Relaxed surfaces of PbTe2Hf6Be2Si4 (Cmmm)

Miller indices refer to the conventional cell with roughly a = 3.7 Å, b = 40.6 Å, c = 3.7 Å. A slab's termination, or an adsorbate's site, needn't be the most stable one. Unless it was free, the lattice is the bulk crystal's, which may come from another functional.

A (010) slab (2 Be, 6 Hf, 1 Pb, 4 Si and 2 Te atoms), relaxed in r2SCAN+rVV10 with the first 8 atoms held:
15
Lattice="3.685 0 0 0 3.686 0 0 0 32.9756" pbc="T T F"
Hf 0 0 11.833
Hf 1.843 1.843 13.852
Si 0 0 14.53
Si 1.843 0 16.064
Hf 0 1.843 16.741
Hf 1.843 0 18.76
Si 0 1.843 19.5
Be 1.843 1.843 20.699
Te 0 1.843 7.514
Hf 1.843 0 9.074
Be 0 1.843 9.889
Si 1.843 1.843 11.109
Hf 0 0 21.597
Te 1.843 1.843 23.087
Pb 0 0 25.274

A (171) slab (10 Be, 30 Hf, 5 Pb, 20 Si and 10 Te atoms), relaxed in r2SCAN+rVV10 with the first 27 atoms held:
75
Lattice="5.2121 0 0 -1.3054 22.3077 0 0 0 27.3216" pbc="T T F"
Si 3.907 12.318 11.563
Be 3.906 19.015 11.708
Hf -0.003 16.712 12.104
Hf 1.3 19.813 12.066
Te 2.605 4.305 12.257
Si 2.603 17.387 12.407
Si 3.907 8.117 12.537
Te 3.906 21.199 12.687
Hf 1.301 8.792 12.839
Hf -0.001 5.692 12.878
Be 2.605 6.49 13.235
Si 2.604 13.186 13.38
Pb 2.605 1.066 13.661
Hf 3.907 10.635 13.665
Hf -0.002 13.804 13.657
Si 1.301 11.253 13.942
Be 1.301 17.949 14.086
Hf 3.907 18.747 14.444
Hf 2.604 15.646 14.482
Te -0.001 3.239 14.635
Si -0.002 16.322 14.785
Si 1.302 7.051 14.915
Te 1.301 20.134 15.065
Hf 3.908 7.727 15.218
Hf 2.605 4.626 15.256
Be -0.001 5.424 15.614
Si -0.001 12.12 15.758
Te 2.526 6.618 7.395
Si 3.877 10.397 7.697
Hf -0.065 7.964 8.237
Hf 1.212 10.943 8.182
Be 2.553 8.746 8.373
Si 2.656 15.383 8.492
Si 1.282 13.456 8.944
Hf 3.878 12.82 8.986
Hf -0.015 15.87 8.999
Be 1.392 19.826 9.112
Pb 2.521 2.919 9.479
Te 1.162 22.048 9.688
Hf 2.579 17.72 9.808
Hf 3.752 20.713 9.833
Te -0.028 5.408 9.856
Si -0.053 18.412 9.884
Si 1.303 9.21 10.175
Hf 2.596 6.812 10.439
Hf 3.902 9.88 10.452
Be -0.002 7.579 10.85
Si 0.026 14.222 11.016
Pb -0.103 1.826 11.067
Hf 1.301 11.731 11.274
Hf 2.614 14.865 11.27
Hf 2.604 12.708 16.048
Hf 1.291 9.573 16.052
Pb 0.102 0.305 16.254
Si 3.88 10.216 16.306
Be 3.907 16.86 16.472
Hf 0.003 14.559 16.87
Hf 1.309 17.627 16.883
Si 2.603 15.229 17.147
Si 3.958 6.027 17.438
Hf 0.153 3.726 17.488
Hf 1.326 6.719 17.513
Te 3.933 19.03 17.466
Te 2.743 2.391 17.634
Pb 1.384 21.52 17.843
Be 2.513 4.613 18.209
Hf 3.92 8.569 18.323
Hf 0.027 11.619 18.336
Si 2.624 10.983 18.378
Si 1.249 9.056 18.83
Be 1.352 15.693 18.949
Hf 2.693 13.496 19.14
Hf 3.97 16.475 19.084
Si 0.028 14.042 19.625
Te 1.379 17.821 19.926

A (151) slab (10 Be, 30 Hf, 5 Pb, 20 Si and 10 Te atoms), relaxed in r2SCAN+rVV10 with the first 24 atoms held:
75
Lattice="5.2121 0 0 1.3013 21.3748 0 0 0 26.83" pbc="T T F"
Si 5.209 17.67 11.304
Pb 2.604 2.383 11.884
Si 1.301 8.471 12.464
Te 5.21 4.652 12.61
Hf 3.907 9.176 12.69
Si 5.209 13.603 12.738
Hf 2.603 14.248 12.945
Be 3.906 18.415 12.91
Hf 2.604 6.099 13.073
Hf 1.3 19.248 13.177
Be 5.21 6.932 13.34
Hf 1.301 11.099 13.305
Si 3.907 11.744 13.512
Hf 5.209 16.17 13.56
Te 3.906 20.695 13.64
Si 2.603 16.875 13.786
Pb 5.211 1.589 14.366
Si 3.907 7.677 14.946
Te 2.605 3.857 15.092
Hf 1.301 8.382 15.172
Si 2.604 12.808 15.22
Hf 5.21 13.453 15.427
Be 1.301 17.62 15.392
Hf 5.211 5.304 15.555
Si 1.276 10.178 7.399
Te 5.143 6.387 7.523
Si 5.262 15.209 7.631
Hf 3.824 10.773 7.821
Be 4.001 19.764 7.781
Hf 2.593 15.743 8.067
Te 2.505 0.678 8.204
Hf 2.55 7.823 8.21
Be 5.169 8.614 8.262
Si 3.895 13.351 8.312
Hf 1.28 12.724 8.424
Hf 6.386 20.638 8.357
Si 2.561 18.366 8.621
Hf 5.183 17.697 8.663
Pb 5.265 2.968 9.759
Si 3.915 9.279 9.998
Te 2.591 5.463 10.094
Hf 1.303 9.982 10.197
Si 2.635 14.353 10.272
Be 1.336 19.141 10.415
Hf 5.21 6.925 10.527
Hf 5.223 15.026 10.45
Hf 3.898 19.988 10.603
Hf 3.913 11.912 10.811
Be 2.61 7.736 10.852
Te 5.176 0.09 11.1
Si 1.305 12.531 11.052
Hf 2.616 16.945 11.067
Hf 3.914 18.407 15.709
Be 2.573 6.173 15.799
Hf 3.891 10.317 15.794
Si 1.265 10.986 15.974
Hf 2.606 15.365 16.051
Te 1.319 19.85 16.117
Si 5.207 16.067 16.247
Pb 2.701 1.099 16.912
Si 1.339 6.969 17.567
Hf 3.918 7.664 17.56
Hf 2.626 12.613 17.836
Hf 2.753 4.71 17.87
Si 5.223 11.989 17.938
Be 3.955 16.722 17.982
Hf 1.364 17.512 18.035
Te 5.344 3.422 18.132
Hf 1.303 9.587 18.17
Hf 5.299 14.572 18.418
Be 5.1 5.684 18.521
Pb 0.089 0.341 18.578
Si 3.846 10.131 18.614
Te 3.976 18.956 18.707
Si 2.637 15.163 18.851

A (111) slab (8 Be, 24 Hf, 4 Pb, 16 Si and 8 Te atoms), relaxed in r2SCAN+rVV10 with the first 26 atoms held:
60
Lattice="5.2121 0 0 1.3027 20.3993 0 0 0 24.6396" pbc="T T F"
Hf 3.909 8.8 10.277
Si 1.303 9.476 10.32
Be 3.909 15.633 10.714
Hf 1.303 16.506 10.77
Te 3.909 18.022 10.867
Pb 0 0 11.019
Te 2.606 2.377 11.172
Hf 5.212 3.893 11.269
Be 2.606 4.766 11.325
Si 5.212 10.924 11.719
Hf 2.606 11.6 11.762
Hf 5.212 13.614 11.891
Si 2.606 14.353 11.938
Si 1.303 5.88 12.701
Hf 3.909 6.618 12.749
Hf 1.303 8.633 12.878
Si 3.909 9.309 12.921
Be 1.303 15.466 13.315
Hf 3.909 16.339 13.371
Te 1.303 17.856 13.468
Pb 3.909 20.233 13.62
Te 5.213 2.211 13.772
Hf 2.607 3.727 13.869
Be 5.213 4.6 13.925
Si 2.607 10.757 14.319
Hf 5.213 11.433 14.363
Si 1.275 6.276 7.385
Si 3.935 9.642 7.567
Hf 3.828 6.996 7.675
Hf 1.266 8.943 7.788
Te 1.213 17.921 7.923
Be 1.378 15.602 8.053
Hf 3.784 16.57 8.375
Te 5.146 2.631 8.467
Be 5.177 4.982 8.618
Hf 2.543 4.195 8.756
Si 2.565 11.142 8.879
Pb 3.936 20.394 8.889
Hf 5.167 11.664 9.189
Si 5.161 14.41 9.176
Hf 2.566 13.788 9.371
Si 3.92 6.049 10.129
Hf 1.306 6.787 10.157
Hf 2.604 13.446 14.483
Si 5.202 14.184 14.511
Hf 1.343 6.445 15.268
Si 3.961 5.823 15.464
Hf 3.954 8.568 15.451
Si 1.344 9.091 15.761
Pb 6.488 20.238 15.751
Hf 1.367 16.038 15.883
Be 3.945 15.25 16.022
Te 3.975 17.602 16.173
Hf 5.338 3.663 16.264
Be 2.532 4.631 16.587
Te 2.696 2.312 16.717
Hf 2.644 11.29 16.852
Hf 5.294 13.237 16.964
Si 5.186 10.591 17.072
Si 2.634 13.957 17.255

A (131) slab (8 Be, 24 Hf, 4 Pb, 16 Si and 8 Te atoms), relaxed in r2SCAN+rVV10 with the first 28 atoms held:
60
Lattice="5.2121 0 0 -1.3041 20.7296 0 0 0 24.4793" pbc="T T F"
Hf 1.301 17.39 10.224
Si -0.001 11.733 10.465
Te 3.907 18.882 10.511
Hf 2.605 12.398 10.593
Si 1.302 6.605 10.807
Hf 3.908 7.332 10.947
Pb 2.605 0.491 10.96
Hf -0.001 14.38 10.973
Si 2.605 15.107 11.113
Hf 1.302 9.315 11.327
Te -0.001 2.831 11.409
Si 3.908 9.98 11.455
Hf 2.605 4.323 11.696
Be -0.001 5.182 11.861
Be 1.302 16.039 12.619
Hf 3.908 16.898 12.784
Si 2.605 11.241 13.024
Te 1.302 18.39 13.07
Hf -0.001 11.906 13.152
Si 3.909 6.114 13.366
Pb 0 0 13.519
Hf 1.303 6.841 13.506
Hf 2.605 13.889 13.533
Si -0.001 14.616 13.672
Hf 3.909 8.823 13.887
Te 2.606 2.339 13.968
Si 1.303 9.488 14.014
Hf 0 3.831 14.255
Be 1.389 16.829 7.411
Te 1.211 19.147 7.59
Si 2.644 12.255 7.767
Hf 3.787 17.753 7.867
Si 3.876 7.193 8.14
Hf -0.024 12.84 8.126
Si -0.045 15.516 8.379
Hf 1.21 7.851 8.494
Hf 2.576 14.853 8.491
Te 2.542 3.427 8.749
Si 1.274 10.478 8.656
Pb 0.03 0.75 8.843
Hf 3.87 9.866 8.83
Hf -0.072 4.942 9.235
Be 2.564 5.743 9.183
Be 3.936 16.489 10.064
Be 2.577 4.732 14.415
Hf 1.373 16.279 15.244
Be 3.949 15.478 15.297
Hf 2.643 11.355 15.649
Pb 1.271 20.471 15.636
Te 3.972 17.794 15.73
Si 0.028 10.743 15.823
Hf 3.937 6.368 15.988
Hf 0.091 13.37 15.985
Si 1.346 5.705 16.1
Si 2.638 14.028 16.34
Hf 1.325 8.381 16.353
Hf 2.726 3.468 16.613
Si 3.869 8.966 16.713
Te 0.09 2.074 16.889
Be -0.088 4.392 17.069

A (130) slab (10 Be, 30 Hf, 5 Pb, 20 Si and 10 Te atoms), relaxed in r2SCAN+rVV10:
75
Lattice="3.686 0 0 0 21.0948 0 0 0 34.2931" pbc="T T F"
Hf 0 6.553 7.93
Si 1.843 8.445 8.063
Te 1.843 4.526 8.934
Hf 1.843 11.042 8.889
Si 0 13.037 9.087
Be 1.843 6.844 9.687
Hf 0 15.627 9.93
Hf 0 8.676 10.103
Be 1.843 17.426 10.063
Te 1.843 19.701 10.428
Si 0 11.279 10.716
Pb 0 1.102 10.848
Hf 0 5.612 11.233
Hf 1.843 13.389 11.157
Si 1.843 7.565 11.755
Si 1.843 16.062 11.803
Hf 0 18.088 12.161
Hf 1.843 10.222 12.364
Te 1.843 3.653 12.619
Si 0 12.353 12.843
Be 1.843 5.954 13.236
Hf 0 14.955 13.44
Hf 0 7.819 13.698
Be 1.843 16.848 13.843
Pb 0 0.937 13.928
Si 0 10.445 14.302
Te 1.843 19.175 14.355
Hf 0 4.674 14.796
Hf 1.843 12.589 14.79
Si 1.843 6.674 15.309
Si 1.843 15.274 15.398
Hf 1.843 9.356 15.93
Hf 0 17.281 15.861
Te 1.843 2.789 16.284
Si 0 11.509 16.428
Be 1.843 5.091 16.827
Hf 0 14.131 17.023
Pb 0 0 17.147
Hf 0 6.964 17.27
Be 1.843 16.003 17.466
Si 0 9.585 17.865
Te 1.843 18.306 18.009
Hf 0 3.814 18.432
Hf 1.843 11.738 18.363
Si 1.843 5.821 18.895
Si 1.843 14.421 18.984
Hf 1.843 8.506 19.503
Hf 0 16.42 19.497
Te 1.843 1.92 19.938
Si 0 10.65 19.991
Pb 0 20.158 20.365
Be 1.843 4.247 20.45
Hf 0 13.276 20.596
Hf 0 6.14 20.853
Be 1.843 15.141 21.057
Si 0 8.742 21.45
Te 1.843 17.441 21.674
Hf 1.843 10.873 21.93
Hf 0 3.007 22.132
Si 1.843 5.033 22.49
Si 1.843 13.53 22.538
Hf 1.843 7.706 23.136
Hf 0 15.482 23.06
Pb 0 19.993 23.445
Si 0 9.816 23.577
Te 1.843 1.393 23.865
Be 1.843 3.669 24.23
Hf 0 12.419 24.19
Hf 0 5.468 24.363
Be 1.843 14.251 24.606
Si 0 8.058 25.206
Hf 1.843 10.052 25.404
Te 1.843 16.569 25.359
Si 1.843 12.65 26.23
Hf 0 14.542 26.364

A (150) slab (8 Be, 24 Hf, 4 Pb, 16 Si and 8 Te atoms), relaxed in r2SCAN+rVV10 with the first 37 atoms held:
60
Lattice="3.686 0 0 0 22.3452 0 0 0 31.9267" pbc="T T F"
Te 1.843 7.488 11.91
Be 1.843 21.792 12.316
Hf 1.843 17.426 12.362
Pb 0 4.558 12.606
Hf 1.843 14.035 12.85
Be 1.843 9.669 12.897
Te 1.843 1.628 13.303
Si 1.843 19.94 13.5
Hf 0 11.436 13.696
Si 0 16.05 13.762
Hf 0 8.112 14.215
Hf 0 21.829 14.355
Si 0 13.892 14.808
Hf 0 18.506 14.873
Si 1.843 10.002 15.07
Te 1.843 5.968 15.267
Hf 1.843 15.907 15.72
Be 1.843 20.273 15.673
Pb 0 3.039 15.963
Hf 1.843 12.515 16.207
Be 1.843 8.15 16.254
Te 1.843 0.109 16.66
Si 1.843 18.421 16.857
Hf 0 9.916 17.053
Si 0 14.53 17.119
Hf 0 6.593 17.572
Hf 0 20.31 17.712
Si 0 12.373 18.165
Hf 0 16.987 18.231
Si 1.843 8.482 18.427
Te 1.843 4.449 18.624
Be 1.843 18.753 19.03
Hf 1.843 14.388 19.077
Pb 0 1.519 19.321
Be 1.843 6.63 19.611
Hf 1.843 10.996 19.564
Te 1.843 20.935 20.017
Hf 0 11.373 7.805
Si 1.843 13.197 8.325
Te 1.843 9.17 8.394
Be 1.843 11.287 9.579
Hf 1.843 15.602 9.645
Pb 0 5.905 9.677
Si 0 17.536 10.268
Hf 0 13.001 10.366
Hf 0 9.678 10.809
Si 0 15.448 11.474
Hf 0 19.978 11.617
Si 1.843 11.531 11.738
Si 1.843 16.877 20.175
Hf 0 8.452 20.311
Si 0 12.979 20.452
Hf 0 18.693 21.062
Hf 0 15.432 21.557
Si 0 10.891 21.659
Hf 1.843 12.824 22.281
Be 1.843 17.145 22.335
Te 1.843 19.251 23.536
Si 1.843 15.231 23.6
Hf 0 17.058 24.112

A (261) slab (14 Be, 42 Hf, 7 Pb, 28 Si and 14 Te atoms), relaxed in r2SCAN+rVV10 with the first 42 atoms held:
105
Lattice="8.2418 0 0 2.4715 20.9495 0 0 0 26.6879" pbc="T T F"
Te 5.769 2.12 11.18
Hf 6.593 8.682 11.283
Be 3.296 15.725 11.268
Hf 8.242 3.791 11.622
Si 4.945 11.026 11.561
Si 7.417 14.559 11.551
Si 6.593 6.001 11.934
Si 9.066 9.535 11.923
Hf 5.769 16.769 11.862
Be 2.472 4.836 12.217
Hf 7.417 11.879 12.202
Te 8.241 18.44 12.305
Pb 0 0 12.543
Hf 9.889 14.035 12.527
Hf 0.824 6.915 12.56
Te 2.472 2.509 12.782
Hf 3.296 9.071 12.884
Be 8.241 16.114 12.87
Hf 4.945 4.18 13.224
Si 1.648 11.415 13.163
Si 4.12 14.948 13.153
Si 3.296 6.39 13.535
Si 5.769 9.924 13.525
Hf 2.471 17.158 13.464
Be 7.417 5.225 13.818
Hf 4.12 12.267 13.804
Te 4.944 18.829 13.906
Pb 4.945 0.389 14.145
Hf 6.592 14.424 14.128
Hf 5.769 7.304 14.161
Te 7.417 2.898 14.383
Hf 8.241 9.46 14.486
Be 4.944 16.503 14.471
Hf 1.648 4.569 14.825
Si 6.592 11.804 14.764
Si 9.065 15.337 14.754
Si 8.241 6.779 15.137
Si 2.471 10.313 15.127
Hf 7.416 17.547 15.065
Be 4.12 5.614 15.42
Hf 9.065 12.656 15.405
Te 9.889 19.218 15.508
Te 10.185 16.922 7.342
Hf 3.288 12.782 7.948
Be 9.781 14.764 8.055
Hf 4.963 7.915 8.292
Si 3.312 10.063 8.255
Si 5.773 13.621 8.257
Hf 6.602 3.238 8.602
Si 7.413 8.703 8.557
Pb 4.606 0.95 8.652
Si 4.875 5.214 8.68
Hf 4.137 15.826 8.781
Be 0.719 4.216 8.916
Te 6.581 17.538 9.026
Hf 5.748 11.009 9.067
Te 0.876 1.908 9.263
Hf 7.377 6.145 9.427
Hf 8.283 13.182 9.402
Be 6.69 15.236 9.511
Hf 1.648 8.325 9.701
Si 8.269 10.568 9.818
Si 2.465 14.132 9.999
Hf 3.309 3.451 10.087
Si 1.673 5.647 10.241
Hf 9.094 16.325 10.201
Si 4.09 9.152 10.361
Be 5.723 4.49 10.631
Hf 2.465 11.441 10.595
Te 3.275 18.032 10.671
Hf 4.959 13.631 10.942
Hf 4.121 6.547 10.979
Pb 5.675 20.489 11.061
Pb 1.639 0.775 15.485
Hf 2.46 7.706 15.75
Hf 3.299 14.795 15.716
Te 4.077 3.326 15.981
Hf 4.952 9.89 16.093
Be 9.928 16.852 16.05
Si 3.326 12.184 16.329
Hf 6.56 4.988 16.485
Si 5.743 15.686 16.457
Hf 4.091 17.872 16.607
Si 4.956 7.2 16.687
Si 7.391 10.764 16.868
Hf 5.766 13.007 16.987
Pb 6.399 1.323 17.158
Be 8.96 6.098 17.181
Hf 7.372 8.15 17.291
Hf 8.283 15.186 17.259
Te 6.537 19.406 17.416
Hf 1.668 10.325 17.622
Te 0.857 3.801 17.655
Be 6.693 17.102 17.797
Hf 3.285 5.52 17.91
Si 2.533 16.12 18.015
Si 8.247 12.629 18.133
Hf 9.053 18.09 18.082
Pb 2.911 20.386 18.106
Si 1.638 7.714 18.434
Si 4.105 11.265 18.435
Hf 2.457 13.415 18.401
Be 5.857 6.545 18.637
Hf 4.126 8.542 18.743
Te 5.475 4.346 19.314

A (241) slab (14 Be, 42 Hf, 7 Pb, 28 Si and 14 Te atoms), relaxed in r2SCAN+rVV10 with the first 37 atoms held:
105
Lattice="8.2418 0 0 -2.4732 20.6228 0 0 0 26.0085" pbc="T T F"
Si -0.001 6.557 11.236
Si 6.592 11.596 11.255
Be 4.944 16.303 11.327
Pb 1.648 0.527 11.377
Be 4.12 5.373 11.427
Si 2.471 10.081 11.5
Si 0.823 15.119 11.519
Te 4.12 3.01 11.81
Hf 2.471 7.419 11.931
Hf 0.823 12.396 11.96
Hf -0.826 17.298 12.001
Hf 6.592 4.641 12.381
Hf 4.944 9.544 12.422
Hf 3.295 14.521 12.451
Te 1.647 18.93 12.572
Si 4.944 6.82 12.863
Si 3.295 11.859 12.882
Pb 6.592 0.79 13.004
Be 1.647 16.567 12.954
Be 0.823 5.637 13.054
Si -0.826 10.344 13.127
Si 5.768 15.383 13.146
Te 0.823 3.273 13.437
Hf -0.826 7.683 13.558
Hf 5.768 12.659 13.587
Hf 4.119 17.562 13.628
Hf 3.295 4.905 14.008
Hf 1.647 9.807 14.049
Hf -0.002 14.784 14.078
Te -1.65 19.193 14.198
Si 1.647 7.084 14.49
Si -0.002 12.122 14.509
Pb 3.295 1.054 14.631
Be -1.65 16.83 14.581
Be 5.768 5.9 14.681
Si 4.119 10.608 14.754
Si 2.471 15.646 14.773
Te 3.576 17.861 7.538
Pb 6.298 1.765 7.627
Hf 0.03 4.076 7.698
Hf 6.61 8.759 7.752
Hf 4.934 13.647 7.789
Si 6.538 6.035 7.93
Si 4.959 10.906 7.882
Be 3.201 15.623 8.045
Be 2.388 5.056 8.053
Si 0.817 9.529 8.079
Te 2.57 2.731 8.198
Si -0.822 14.453 8.161
Hf 0.794 6.913 8.75
Hf -0.849 11.784 8.765
Hf 5.77 16.604 8.852
Hf 4.988 4.169 9.205
Hf 3.299 9.062 9.185
Te -0.046 18.288 9.228
Hf 1.688 13.923 9.262
Si 3.343 6.354 9.509
Si 1.672 11.286 9.482
Be 0.095 15.956 9.543
Be 7.385 5.158 9.817
Pb 4.841 0.204 9.902
Si 5.737 9.83 9.91
Si 4.101 14.827 9.94
Te 7.525 2.748 10.202
Hf 5.776 7.184 10.326
Hf 4.11 12.096 10.323
Hf 2.496 17.02 10.315
Hf 1.674 4.413 10.716
Hf -0.001 9.291 10.792
Hf -1.64 14.245 10.837
Te 4.945 18.664 10.93
Te 5.766 3.54 15.079
Hf 4.11 7.959 15.172
Hf 2.471 12.913 15.216
Hf 0.796 17.79 15.293
Hf -0.026 5.183 15.693
Hf 6.601 10.107 15.685
Hf 4.936 15.019 15.682
Te 3.187 19.456 15.807
Pb 0.102 1.377 16.107
Si 6.61 7.376 16.068
Si 4.975 12.373 16.098
Be 3.326 17.046 16.191
Be 2.375 6.247 16.466
Si 0.798 10.917 16.526
Si -0.873 15.849 16.5
Hf 0.782 8.281 16.746
Te 2.516 3.916 16.781
Hf -0.829 13.141 16.824
Hf 5.723 18.035 16.803
Hf 4.942 5.599 17.156
Hf 3.319 10.42 17.243
Hf 1.675 15.29 17.259
Si 3.292 7.75 17.848
Te -0.101 19.472 17.811
Si 1.653 12.675 17.93
Be -0.731 6.58 17.964
Be 0.082 17.147 17.956
Si 5.752 11.297 18.126
Si 4.173 16.169 18.078
Hf 5.778 8.556 18.219
Hf 4.102 13.445 18.257
Hf 2.44 18.127 18.311
Pb 4.414 20.438 18.382
Te 7.135 4.342 18.471

A (110) slab (6 Be, 18 Hf, 3 Pb, 12 Si and 6 Te atoms), relaxed in r2SCAN+rVV10 with the first 15 atoms held:
45
Lattice="3.686 0 0 0 20.4409 0 0 0 25.5807" pbc="T T F"
Te 1.843 2.206 11.17
Be 1.843 4.591 11.386
Hf 0 6.522 11.561
Si 0 9.207 11.804
Hf 1.843 11.41 12.003
Si 1.843 14.158 12.252
Hf 0 16.223 12.439
Pb 0 20.109 12.79
Hf 0 3.553 13.142
Si 1.843 5.619 13.329
Hf 1.843 8.367 13.578
Si 0 10.569 13.777
Hf 0 13.255 14.02
Be 1.843 15.186 14.195
Te 1.843 17.57 14.411
Te 1.843 2.753 7.422
Be 1.843 5.082 7.63
Hf 0 6.913 8.001
Si 0 9.697 8.035
Hf 1.843 11.693 8.451
Si 1.843 14.459 8.5
Hf 0 16.32 8.954
Pb 0 0.293 9.174
Hf 0 3.894 9.417
Si 1.843 5.964 9.667
Hf 1.843 8.726 9.876
Si 0 10.888 10.113
Hf 0 13.569 10.346
Be 1.843 15.46 10.529
Te 1.843 17.894 10.586
Te 1.843 1.882 14.995
Be 1.843 4.317 15.051
Hf 0 6.207 15.235
Si 0 8.888 15.468
Hf 1.843 11.05 15.705
Si 1.843 13.813 15.913
Hf 0 15.883 16.163
Pb 0 19.484 16.407
Hf 0 3.457 16.627
Si 1.843 5.317 17.08
Hf 1.843 8.084 17.13
Si 0 10.08 17.545
Hf 0 12.863 17.58
Be 1.843 14.695 17.951
Te 1.843 17.023 18.159
